Relaxed crystal structures

SrHfGe2O7 (C2), relaxed in r2SCAN+rVV10:
{"group": "C2", "cell": {"a": 7.187, "b": 8.769, "c": 4.834, "beta": 99.87}, "sites": [["Sr", "2a", 0, 0, 0], ["Hf", "2a", 0, 0.5915, 0], ["Ge", "4c", 0.2178, 0.2687, 0.4301], ["O", "2b", 0, 0.1902, 0.5], ["O", "4c", 0.1227, 0.7757, 0.2596], ["O", "4c", 0.1777, 0.4363, 0.2341], ["O", "4c", 0.2148, 0.6236, 0.7792]]}

Cr2HfO8 (P-3m1), relaxed in r2SCAN+rVV10:
{"group": "P-3m1", "cell": {"a": 5.673, "c": 5.386}, "sites": [["Hf", "1a", 0, 0, 0], ["Cr", "2d", "1/3", "2/3", 0.3138], ["O", "2d", "1/3", "2/3", 0.6049], ["O", "6i", 0.173, 0.346, 0.2155]]}

MnHfO4(AsO4) (P21/m), relaxed in r2SCAN+rVV10:
{"group": "P2_1/m", "cell": {"a": 5.485, "b": 6.793, "c": 9.679, "beta": 91.53}, "sites": [["Hf", "2e", 0.2314, 0.25, 0.1612], ["As", "2e", 0.7108, 0.25, 0.9236], ["Mn", "2e", 0.7593, 0.25, 0.4164], ["O", "2e", 0.9113, 0.25, 0.0581], ["O", "2e", 0.4291, 0.25, 0.988], ["O", "4f", 0.7503, 0.0502, 0.8269], ["O", "2e", 0.0218, 0.25, 0.3415], ["O", "2e", 0.5438, 0.25, 0.2974], ["O", "4f", 0.739, 0.062, 0.508]]}

HfReO4(AsO4) (P21/m), relaxed in r2SCAN+rVV10:
{"group": "P2_1/m", "cell": {"a": 5.667, "b": 6.8, "c": 10.079, "beta": 90.81}, "sites": [["Hf", "2e", 0.237, 0.25, 0.1549], ["As", "2e", 0.7255, 0.25, 0.9291], ["Re", "2e", 0.7559, 0.25, 0.4114], ["O", "2e", 0.9355, 0.25, 0.0485], ["O", "2e", 0.4592, 0.25, 1.0007], ["O", "4f", 0.753, 0.0504, 0.8348], ["O", "2e", 0.0228, 0.25, 0.3252], ["O", "2e", 0.5213, 0.25, 0.2953], ["O", "4f", 0.7435, 0.0471, 0.5088]]}

MnCr6Hf4VO32 (Cm), relaxed in r2SCAN+rVV10:
{"group": "Cm", "cell": {"a": 19.373, "b": 11.406, "c": 5.351, "beta": 90.58}, "sites": [["Hf", "2a", -0.0071, 0, -0.0171], ["Hf", "2a", 0.5, 0, 0], ["Hf", "4b", 0.2476, 0.2588, -0.0106], ["Mn", "2a", 0.1591, 0, 0.3011], ["V", "2a", 0.6604, 0, 0.3148], ["Cr", "4b", 0.4101, 0.2494, 0.3018], ["Cr", "2a", 0.834, 0, 0.6674], ["Cr", "2a", 0.3335, 0, 0.6913], ["Cr", "4b", 0.5839, 0.2523, 0.6842], ["O", "2a", 0.1741, 0, 0.5871], ["O", "2a", 0.6749, 0, 0.6096], ["O", "4b", 0.4245, 0.2489, 0.5907], ["O", "2a", 0.8194, 0, 0.3796], ["O", "2a", 0.3184, 0, 0.4018], ["O", "4b", 0.5696, 0.2536, 0.3953], ["O", "2a", 0.0762, 0, 0.261], ["O", "4b", 0.1912, 0.1159, 0.177], ["O", "2a", 0.5715, 0, 0.265], ["O", "4b", 0.6954, 0.1279, 0.1845], ["O", "4b", 0.3251, 0.2495, 0.2584], ["O", "4b", 0.4436, 0.3716, 0.1771], ["O", "4b", 0.4432, 0.1303, 0.1748], ["O", "2a", 0.9196, 0, 0.7098], ["O", "4b", 0.8021, 0.1207, 0.7957], ["O", "2a", 0.4183, 0, 0.7343], ["O", "4b", 0.2988, 0.1195, 0.817], ["O", "4b", 0.6691, 0.2568, 0.727], ["O", "4b", 0.5506, 0.3736, 0.8108], ["O", "4b", 0.5507, 0.1323, 0.8084]]}

Cr2HfO8 (P-1), relaxed in r2SCAN+rVV10:
{"group": "P-1", "cell": {"a": 5.7, "b": 6.521, "c": 9.889, "alpha": 60.91, "beta": 91.84, "gamma": 91.74}, "sites": [["Hf", "2i", 0.2437, 0.0733, 0.2299], ["Cr", "2i", 0.7393, 0.2662, 0.9598], ["Cr", "2i", 0.7596, 0.2819, 0.3686], ["O", "2i", 0.9565, 0.1226, 0.0784], ["O", "2i", 0.4928, 0.1691, 1.0526], ["O", "2i", 0.771, 0.5435, 0.9033], ["O", "2i", 0.736, 0.2219, 0.81], ["O", "2i", -0.0078, 0.1627, 0.3402], ["O", "2i", 0.5193, 0.1641, 0.3318], ["O", "2i", 0.7654, 0.5544, 0.2576], ["O", "2i", 0.7602, 0.2251, 0.5521]]}

MnHfVO8 (P-1), relaxed in r2SCAN+rVV10:
{"group": "P-1", "cell": {"a": 5.516, "b": 6.85, "c": 9.329, "alpha": 83.69, "beta": 86.86, "gamma": 89.39}, "sites": [["Hf", "2i", 0.2117, 0.2268, 0.1685], ["V", "2i", 0.7281, 0.2721, 0.9171], ["Mn", "2i", 0.7106, 0.2734, 0.4046], ["O", "2i", 0.9134, 0.2837, 0.0565], ["O", "2i", 0.4366, 0.2553, 0.99], ["O", "2i", 0.7597, 0.4811, 0.8015], ["O", "2i", 0.8029, 0.0697, 0.834], ["O", "2i", -0.0198, 0.1874, 0.3624], ["O", "2i", 0.5109, 0.1886, 0.3043], ["O", "2i", 0.7141, 0.5024, 0.3783], ["O", "2i", 0.6412, 0.2061, 0.5663]]}

Cr2Hf2VReO16 (P-1), relaxed in r2SCAN+rVV10:
{"group": "P-1", "cell": {"a": 8.871, "b": 8.983, "c": 9.275, "alpha": 84.24, "beta": 72.5, "gamma": 80.48}, "sites": [["Hf", "2i", 0.1749, 0.9952, 0.2009], ["Hf", "2i", 0.7044, 0.4721, 0.198], ["Cr", "2i", 0.5213, 0.7502, 0.9359], ["V", "2i", 0.0279, 0.2503, 0.9192], ["Re", "2i", 0.471, 0.8055, 0.3878], ["Cr", "2i", 0.9613, 0.3073, 0.3862], ["O", "2i", 0.6112, 0.6302, 0.0376], ["O", "2i", 0.3659, 0.8485, 0.0478], ["O", "2i", 0.6423, 0.8652, 0.8339], ["O", "2i", 0.465, 0.6547, 0.823], ["O", "2i", 0.1154, 0.1252, 0.0306], ["O", "2i", 0.8646, 0.3544, 0.032], ["O", "2i", 0.1575, 0.3674, 0.8167], ["O", "2i", 0.9692, 0.1517, 0.8026], ["O", "2i", 0.5217, 0.6103, 0.3564], ["O", "2i", 0.2806, 0.8776, 0.3662], ["O", "2i", 0.6056, 0.8958, 0.2534], ["O", "2i", 0.487, 0.8416, 0.5583], ["O", "2i", 0.0248, 0.118, 0.3627], ["O", "2i", 0.769, 0.352, 0.3674], ["O", "2i", 0.0783, 0.3978, 0.2587], ["O", "2i", 0.9634, 0.348, 0.546]]}

Pb2HfO6 (P42/mnm), relaxed in r2SCAN+rVV10:
{"group": "P4_2/mnm", "cell": {"a": 4.909, "c": 10.037}, "sites": [["Hf", "2a", 0, 0, 0], ["Pb", "4e", 0, 0, 0.3343], ["O", "4f", 0.2991, 0.2991, 0], ["O", "8j", 0.309, 0.309, 0.339]]}

Pb2HfO6 (Pbcn), relaxed in r2SCAN+rVV10:
{"group": "Pbcn", "cell": {"a": 14.936, "b": 5.859, "c": 5.37}, "sites": [["Hf", "4c", 0, 0.1718, 0.25], ["Pb", "8d", 0.1656, 0.3184, 0.7468], ["O", "8d", 0.0895, 0.3893, 0.4086], ["O", "8d", 0.0717, 0.1019, 0.9281], ["O", "8d", 0.2518, 0.0853, 0.56]]}

Pb2HfO6 (Pbcn), relaxed in r2SCAN+rVV10:
{"group": "Pbcn", "cell": {"a": 4.987, "b": 17.62, "c": 5.353}, "sites": [["Hf", "4c", 0, 0.0585, 0.25], ["Pb", "4c", 0, 0.3959, 0.25], ["Pb", "4c", 0, 0.7245, 0.25], ["O", "8d", 0.2665, 0.1295, 0.419], ["O", "8d", 0.2801, 0.4685, 0.432], ["O", "8d", 0.2636, 0.8026, 0.4262]]}

Pb7Hf3O20 (Cmmm), relaxed in r2SCAN+rVV10:
{"group": "Cmmm", "cell": {"a": 6.945, "b": 6.95, "c": 16.765}, "sites": [["Hf", "2a", 0, 0, 0], ["Pb", "4l", 0, 0.5, 0.0992], ["Pb", "4k", 0, 0, 0.1999], ["Hf", "4l", 0, 0.5, 0.2994], ["Pb", "4k", 0, 0, 0.3981], ["Pb", "2c", 0.5, 0, 0.5], ["O", "4g", 0.2991, 0, 0], ["O", "8n", 0, 0.191, 0.0963], ["O", "8o", 0.309, 0, 0.2029], ["O", "8n", 0, 0.2009, 0.2991], ["O", "8o", 0.3094, 0, 0.3958], ["O", "4j", 0, 0.1938, 0.5]]}

Pb2HfO6 (P21/c), relaxed in r2SCAN+rVV10:
{"group": "P2_1/c", "cell": {"a": 7.483, "b": 5.12, "c": 12.29, "beta": 103.88}, "sites": [["Hf", "4e", 0.4034, 0.0103, 0.8162], ["Pb", "4e", 0.0476, 0.0102, 0.149], ["Pb", "4e", 0.718, 0.021, 0.4811], ["O", "4e", 0.1337, 0.3085, 0.2686], ["O", "4e", 0.78, 0.2779, 0.6198], ["O", "4e", 0.4487, 0.263, 0.9461], ["O", "4e", 0.2883, 0.7748, 0.1626], ["O", "4e", 0.9371, 0.746, 0.4985], ["O", "4e", 0.5847, 0.7096, 0.8266]]}
